Relaxed crystal structures

Sr3Fe2O5Br2 (I4/mmm), relaxed in r2SCAN:
{"group": "I4/mmm", "cell": {"a": 3.946, "c": 26.262}, "sites": [["Sr", "2b", 0, 0, 0.5], ["Sr", "4e", 0, 0, 0.3585], ["Fe", "4e", 0, 0, 0.0711], ["O", "2a", 0, 0, 0], ["O", "8g", 0, 0.5, 0.0809], ["Br", "4e", 0, 0, 0.1957]]}

Sr3Bi2Fe2O9 (Imm2), relaxed in r2SCAN:
{"group": "Imm2", "cell": {"a": 33.647, "b": 3.731, "c": 3.844}, "sites": [["Sr", "2b", 0, 0.5, 0.5], ["Sr", "4c", 0.3851, 0, -0.0001], ["Fe", "4c", 0.0566, 0, 0.0001], ["Bi", "4c", 0.1984, 0, 0.0648], ["O", "2a", 0, 0, 0], ["O", "4c", 0.0634, 0, 0.5002], ["O", "4c", 0.4339, 0, 0.5007], ["O", "4c", 0.1389, 0, -0.0111], ["O", "4c", 0.3052, 0, 0.8852]]}

Ag2FeO2 (P-3m1), relaxed in r2SCAN:
{"group": "P-3m1", "cell": {"a": 2.979, "c": 8.684}, "sites": [["Fe", "1a", 0, 0, 0], ["O", "2d", "1/3", "2/3", 0.1179], ["Ag", "2d", "1/3", "2/3", 0.3705]]}

FeAg7O2 (R-3m), relaxed in r2SCAN:
{"group": "R-3m", "cell": {"a": 2.946, "c": 61.189}, "sites": [["Fe", "3a", 0, 0, 0], ["O", "6c", 0, 0, 0.3504], ["Ag", "6c", 0, 0, 0.386], ["Ag", "6c", 0, 0, 0.2432], ["Ag", "6c", 0, 0, 0.1285], ["Ag", "3b", 0, 0, 0.5]]}

FeAg7O2 (R-3m), relaxed in r2SCAN:
{"group": "R-3m", "cell": {"a": 2.95, "c": 122.189}, "sites": [["Ag", "3a", 0, 0, 0], ["O", "6c", 0, 0, 0.0171], ["Fe", "6c", 0, 0, 0.3075], ["O", "6c", 0, 0, 0.3675], ["Ag", "6c", 0, 0, 0.3855], ["Ag", "6c", 0, 0, 0.0709], ["Ag", "6c", 0, 0, 0.2432], ["Ag", "6c", 0, 0, 0.4426], ["Ag", "6c", 0, 0, 0.1284], ["Ag", "6c", 0, 0, 0.1858], ["Ag", "3b", 0, 0, 0.5]]}

Cs13Fe2O5 (P321), relaxed in r2SCAN:
{"group": "P321", "cell": {"a": 5.885, "c": 45.439}, "sites": [["O", "3e", 0.4298, 0, 0], ["Fe", "2d", "1/3", "2/3", 0.0155], ["O", "2d", "1/3", "2/3", 0.0559], ["Cs", "2c", 0, 0, 0.0382], ["Cs", "2d", "1/3", "2/3", 0.9396], ["Cs", "2d", "1/3", "2/3", 0.1181], ["Cs", "2c", 0, 0, 0.2052], ["Cs", "2d", "1/3", "2/3", 0.6975], ["Cs", "2d", "1/3", "2/3", 0.4009], ["Cs", "1b", 0, 0, 0.5]]}

Cs13Fe2O5 (P321), relaxed in PBEsol:
{"group": "P321", "cell": {"a": 5.764, "c": 44.406}, "sites": [["O", "3e", 0.4229, 0, 0], ["Fe", "2d", "1/3", "2/3", 0.0161], ["O", "2d", "1/3", "2/3", 0.0572], ["Cs", "2c", 0, 0, 0.0389], ["Cs", "2d", "1/3", "2/3", 0.9401], ["Cs", "2d", "1/3", "2/3", 0.1205], ["Cs", "2c", 0, 0, 0.2122], ["Cs", "2d", "1/3", "2/3", 0.6915], ["Cs", "2d", "1/3", "2/3", 0.4042], ["Cs", "1b", 0, 0, 0.5]]}

Cs15Fe2O3 (P321), relaxed in r2SCAN:
{"group": "P321", "cell": {"a": 5.782, "c": 65.814}, "sites": [["O", "3e", 0.3701, 0, 0], ["Fe", "2d", "1/3", "2/3", -0.0002], ["Cs", "2c", 0, 0, 0.0297], ["Cs", "2d", "1/3", "2/3", 0.9055], ["Cs", "2d", "1/3", "2/3", 0.1607], ["Cs", "2d", "1/3", "2/3", 0.7724], ["Cs", "2c", 0, 0, 0.2962], ["Cs", "2d", "1/3", "2/3", 0.3639], ["Cs", "2d", "1/3", "2/3", 0.5678], ["Cs", "1b", 0, 0, 0.5]]}

Cs7FeO2 (P3), relaxed in r2SCAN:
{"group": "P3", "cell": {"a": 5.814, "c": 56.746}, "sites": [["O", "3d", 0.3959, -0.0052, 0], ["Fe", "1b", "1/3", "2/3", 0.0117], ["Fe", "1c", "2/3", "1/3", 0.9958], ["O", "1b", "1/3", "2/3", 0.0449], ["Cs", "1a", 0, 0, 0.0303], ["Cs", "1a", 0, 0, 0.9654], ["Cs", "1c", "2/3", "1/3", 0.0527], ["Cs", "1b", "1/3", "2/3", 0.0945], ["Cs", "1c", "2/3", "1/3", 0.1711], ["Cs", "1a", 0, 0, 0.2505], ["Cs", "1b", "1/3", "2/3", 0.3305], ["Cs", "1c", "2/3", "1/3", 0.4086], ["Cs", "1a", 0, 0, 0.4865], ["Cs", "1b", "1/3", "2/3", 0.5654], ["Cs", "1c", "2/3", "1/3", 0.6448], ["Cs", "1a", 0, 0, 0.7238], ["Cs", "1b", "1/3", "2/3", 0.8029], ["Cs", "1c", "2/3", "1/3", 0.8811]]}

Cs13Fe2O5 (P2), relaxed in r2SCAN:
{"group": "P2", "cell": {"a": 13.442, "b": 9.836, "c": 18.761, "beta": 98.77}, "sites": [["Cs", "2e", 0.0538, 0, 0.1052], ["Cs", "2e", 0.0695, 0.5223, 0.1642], ["Cs", "2e", 0.1211, 0.0938, 0.3927], ["Cs", "2e", 0.1413, 0.6559, 0.6279], ["Cs", "2e", 0.1864, 0.2398, 0.8428], ["Cs", "2e", 0.2065, 0.8447, 0.931], ["Cs", "2e", 0.2362, 0.4921, 0.9988], ["Cs", "2e", 0.2967, 0.1469, 0.0552], ["Cs", "2e", 0.3133, 0.772, 0.1446], ["Cs", "2e", 0.3456, 0.5665, 0.402], ["Cs", "2e", 0.4294, 0.0815, 0.6193], ["Cs", "2e", 0.4327, 0.5014, 0.837], ["Cs", "2e", 0.4442, 0.0258, 0.8918], ["Fe", "1a", 0, 0.2853, 0], ["Fe", "1a", 0, 0.6675, 0], ["Fe", "1c", 0.5, 0.3629, 0], ["Fe", "1c", 0.5, 0.7454, 0], ["O", "1a", 0, 0.4753, 0], ["O", "1c", 0.5, 0.5557, 0], ["O", "2e", 0.1056, 0.1864, 0.9728], ["O", "2e", 0.1166, 0.739, 0.0499], ["O", "2e", 0.3875, 0.2872, 0.9458], ["O", "2e", 0.3945, 0.8542, 0.0209]]}

Cs13Fe2O5 (P2221), relaxed in r2SCAN:
{"group": "P222_1", "cell": {"a": 6.307, "b": 30.145, "c": 12.49}, "sites": [["Cs", "2a", 0.0377, 0, 0], ["Cs", "2c", 0, 0.3006, 0.25], ["Cs", "2c", 0, 0.5, 0.25], ["Cs", "2c", 0, 0.7015, 0.25], ["Cs", "2d", 0.5, 0.1548, 0.25], ["Cs", "2d", 0.5, 0.8559, 0.25], ["Cs", "2d", 0.5, 0.992, 0.25], ["Cs", "4e", 0.0328, 0.1465, 0.9895], ["Cs", "4e", 0.4448, 0.0753, 0.4719], ["Cs", "4e", 0.4986, 0.3969, 0.5008], ["Fe", "2c", 0, 0.0642, 0.25], ["Fe", "2c", 0, 0.9385, 0.25], ["O", "2c", 0, 0.0013, 0.25], ["O", "4e", 0.1886, 0.087, 0.1523], ["O", "4e", 0.1976, 0.0836, 0.6568]]}
